Relaxed structures: F-43m GaP(110) on Cmcm InPO4(001)

4 cells of GaP(110) on 4 of InPO4(001), with [1-11] along [1-10]; the film is strained by +3.4% and −1.9% in the plane and +0.3% along its normal. The learned potential PET-MAD placed the film on the substrate, for up to three pairs of terminations. DFT then relaxed up to 6 Å on each side of the interface, with the rest of the substrate held and the rest of the film rigid, and the same atoms of each slab alone.

The strained slab of F-43m GaP(110) alone (40 Ga and 40 P atoms), relaxed in r2SCAN+rVV10:
80
Lattice="-9.5663 0 0 3.6287 -8.8514 0 0 0 32" pbc="T T F"
P -3.799 -7.589 7.138
P -7.099 -5.375 7.137
P -0.832 -3.163 7.137
P -4.129 -0.95 7.136
Ga -6.064 -7.396 7.716
Ga 0.204 -5.184 7.717
Ga -3.095 -2.972 7.716
Ga -6.394 -0.759 7.717
Ga 0.162 -8.817 9.191
Ga -3.137 -6.603 9.192
Ga -6.436 -4.39 9.191
Ga -0.169 -2.177 9.192
P 2.54 -8.834 9.27
P -0.757 -6.622 9.27
P -4.057 -4.409 9.271
P -7.355 -2.196 9.271
Ga -6.265 -7.7 11.205
P -3.881 -7.712 11.169
P -7.179 -5.498 11.169
Ga 0.004 -5.488 11.205
Ga -3.295 -3.275 11.206
P -0.911 -3.287 11.168
Ga -6.594 -1.062 11.206
P -4.21 -1.073 11.168
Ga 0.156 -8.821 13.108
P 2.538 -8.837 13.109
Ga -3.143 -6.608 13.108
P -0.761 -6.625 13.109
Ga -6.441 -4.395 13.108
P -4.06 -4.412 13.109
P -7.358 -2.199 13.109
Ga -0.174 -2.182 13.108
Ga -6.276 -7.714 15.036
P -3.895 -7.731 15.037
P -7.193 -5.518 15.037
Ga -0.009 -5.502 15.036
Ga -3.308 -3.289 15.036
P -0.926 -3.305 15.037
Ga -6.606 -1.076 15.036
P -4.225 -1.092 15.037
Ga 0.156 -8.821 16.964
P 2.538 -8.837 16.965
Ga -3.143 -6.608 16.964
P -0.761 -6.625 16.965
Ga -6.441 -4.395 16.964
P -4.06 -4.412 16.965
P -7.358 -2.199 16.965
Ga -0.174 -2.182 16.964
Ga -6.276 -7.714 18.892
P -3.895 -7.731 18.892
P -7.193 -5.518 18.892
Ga -0.009 -5.502 18.892
Ga -3.308 -3.289 18.892
P -0.926 -3.305 18.892
Ga -6.606 -1.076 18.892
P -4.225 -1.092 18.892
Ga 0.169 -8.807 20.796
P 2.553 -8.818 20.832
Ga -3.13 -6.594 20.796
P -0.746 -6.605 20.832
Ga -6.429 -4.381 20.796
P -4.045 -4.392 20.832
P -7.343 -2.179 20.832
Ga -0.161 -2.169 20.796
P -3.891 -7.728 22.732
P -7.19 -5.515 22.732
P -0.922 -3.302 22.732
P -4.221 -1.089 22.732
Ga -6.271 -7.71 22.81
Ga -0.004 -5.497 22.81
Ga -3.302 -3.284 22.81
Ga -6.601 -1.071 22.81
Ga 0.37 -8.504 24.286
Ga -2.929 -6.291 24.286
Ga -6.228 -4.078 24.286
Ga 0.04 -1.865 24.286
P 2.633 -8.695 24.864
P -0.665 -6.482 24.864
P -3.964 -4.269 24.864
P -7.263 -2.057 24.864
